Relaxed surfaces of PtCo3 (P2/m)

Miller indices refer to the conventional cell with roughly a = 4.5 Å, b = 2.6 Å, c = 8.3 Å, beta = 90.3°. A slab's termination, or an adsorbate's site, needn't be the most stable one. Unless it was free, the lattice is the bulk crystal's, which may come from another functional.

A (001) slab (12 Co and 4 Pt atoms, net moment 22.9 μB), relaxed in RPBE:
16
Lattice="2.6524 0 0 0 4.5171 0 0 0 28.8359" pbc="T T F"
Pt 0 0.669 7.102
Co 1.326 2.922 7.255
Co 1.326 1.423 9.235
Co 0 3.653 9.213
Co 0 0.729 11.21
Co 1.326 2.925 11.178
Co 1.326 1.457 13.248
Pt 0 3.69 13.31
Pt 0 0.827 15.526
Co 1.326 3.06 15.588
Co 0 3.788 17.626
Co 1.326 1.593 17.658
Co 0 0.864 19.623
Co 1.326 3.094 19.601
Co 1.326 1.595 21.581
Pt 0 3.849 21.734

A (001) slab with O added as an adsorbate (48 Co, 1 O and 16 Pt atoms, net moment 91.9 μB), relaxed in RPBE with the first 32 atoms held:
65
Lattice="5.3047 4.5171 0 -5.3047 4.5171 0 0 0 28.8359" pbc="T T F"
Pt 0 0.669 5.852
Pt -2.652 5.186 5.852
Pt 0 5.186 5.852
Pt 2.652 5.186 5.852
Co -1.326 2.922 6.005
Co 1.326 2.922 6.005
Co -1.326 7.439 6.005
Co 1.326 7.439 6.005
Co -1.326 1.423 7.985
Co 1.326 1.423 7.985
Co -2.652 3.653 7.963
Co 0 3.653 7.963
Co 2.652 3.653 7.963
Co -1.326 5.94 7.985
Co 1.326 5.94 7.985
Co 0 8.17 7.963
Co -1.326 2.925 9.928
Co 1.326 2.925 9.928
Co -1.326 7.442 9.928
Co 1.326 7.442 9.928
Co 0 0.729 9.96
Co -2.652 5.246 9.96
Co 0 5.246 9.96
Co 2.652 5.246 9.96
Co -1.326 1.457 11.998
Co 1.326 1.457 11.998
Co -1.326 5.975 11.998
Co 1.326 5.975 11.998
Pt -2.652 3.69 12.06
Pt 0 3.69 12.06
Pt 2.652 3.69 12.06
Pt 0 8.208 12.06
Pt -0.002 0.819 14.277
Co -1.328 3.051 14.334
Co 1.327 3.053 14.338
Pt -2.652 5.334 14.272
Pt 0.002 5.337 14.277
Pt 2.652 5.338 14.277
Co -1.327 7.57 14.338
Co 1.328 7.568 14.334
Co -1.329 1.585 16.416
Co 1.327 1.581 16.401
Co -2.652 3.787 16.384
Co -0.013 3.78 16.375
Co 2.652 3.79 16.377
Co -1.327 6.099 16.401
Co 1.329 6.102 16.416
Co 0.013 8.297 16.375
Co 1.319 3.073 18.329
Co -1.319 7.59 18.329
Co -0.012 0.854 18.356
Co -1.341 3.08 18.362
Co -2.652 5.359 18.366
Co 0.012 5.371 18.356
Co 2.652 5.377 18.395
Co 1.341 7.597 18.362
Co 1.293 1.58 20.297
Co -1.293 6.097 20.297
Co -1.303 1.577 20.459
Pt 0.023 3.85 20.453
Pt 2.652 3.767 20.451
Co 1.303 6.094 20.459
Pt -0.023 8.367 20.453
Pt -2.652 3.949 20.558
O 2.652 6.642 21.642

A (001) slab with O added as an adsorbate (48 Co, 1 O and 16 Pt atoms, net moment 91.9 μB), relaxed in RPBE with the first 32 atoms held:
65
Lattice="5.3047 4.5171 0 -5.3047 4.5171 0 0 0 28.8359" pbc="T T F"
Pt 0 0.669 5.852
Pt -2.652 5.186 5.852
Pt 0 5.186 5.852
Pt 2.652 5.186 5.852
Co -1.326 2.922 6.005
Co 1.326 2.922 6.005
Co -1.326 7.439 6.005
Co 1.326 7.439 6.005
Co -1.326 1.423 7.985
Co 1.326 1.423 7.985
Co -2.652 3.653 7.963
Co 0 3.653 7.963
Co 2.652 3.653 7.963
Co -1.326 5.94 7.985
Co 1.326 5.94 7.985
Co 0 8.17 7.963
Co -1.326 2.925 9.928
Co 1.326 2.925 9.928
Co -1.326 7.442 9.928
Co 1.326 7.442 9.928
Co 0 0.729 9.96
Co -2.652 5.246 9.96
Co 0 5.246 9.96
Co 2.652 5.246 9.96
Co -1.326 1.457 11.998
Co 1.326 1.457 11.998
Co -1.326 5.975 11.998
Co 1.326 5.975 11.998
Pt -2.652 3.69 12.06
Pt 0 3.69 12.06
Pt 2.652 3.69 12.06
Pt 0 8.208 12.06
Pt 0 0.814 14.273
Co -1.324 3.047 14.337
Co 1.324 3.047 14.337
Pt -2.653 5.332 14.277
Pt 0 5.332 14.275
Pt 2.653 5.332 14.277
Co -1.329 7.564 14.337
Co 1.329 7.564 14.337
Co -1.322 1.57 16.408
Co 1.322 1.57 16.408
Co -2.648 3.771 16.38
Co 0 3.771 16.377
Co 2.648 3.771 16.38
Co -1.33 6.095 16.404
Co 1.33 6.095 16.404
Co 0 8.292 16.371
Co 0 5.362 18.347
Co 0 0.822 18.366
Co -1.314 3.048 18.359
Co 1.314 3.048 18.359
Co -2.673 5.363 18.371
Co 2.673 5.363 18.371
Co -1.311 7.587 18.353
Co 1.311 7.587 18.353
Co -1.346 6.097 20.307
Co 1.346 6.097 20.307
Co -1.37 1.598 20.441
Co 1.37 1.598 20.441
Pt -2.635 3.817 20.453
Pt 2.635 3.817 20.453
Pt 0 3.9 20.455
Pt 0 8.251 20.556
O 0 1.039 21.603
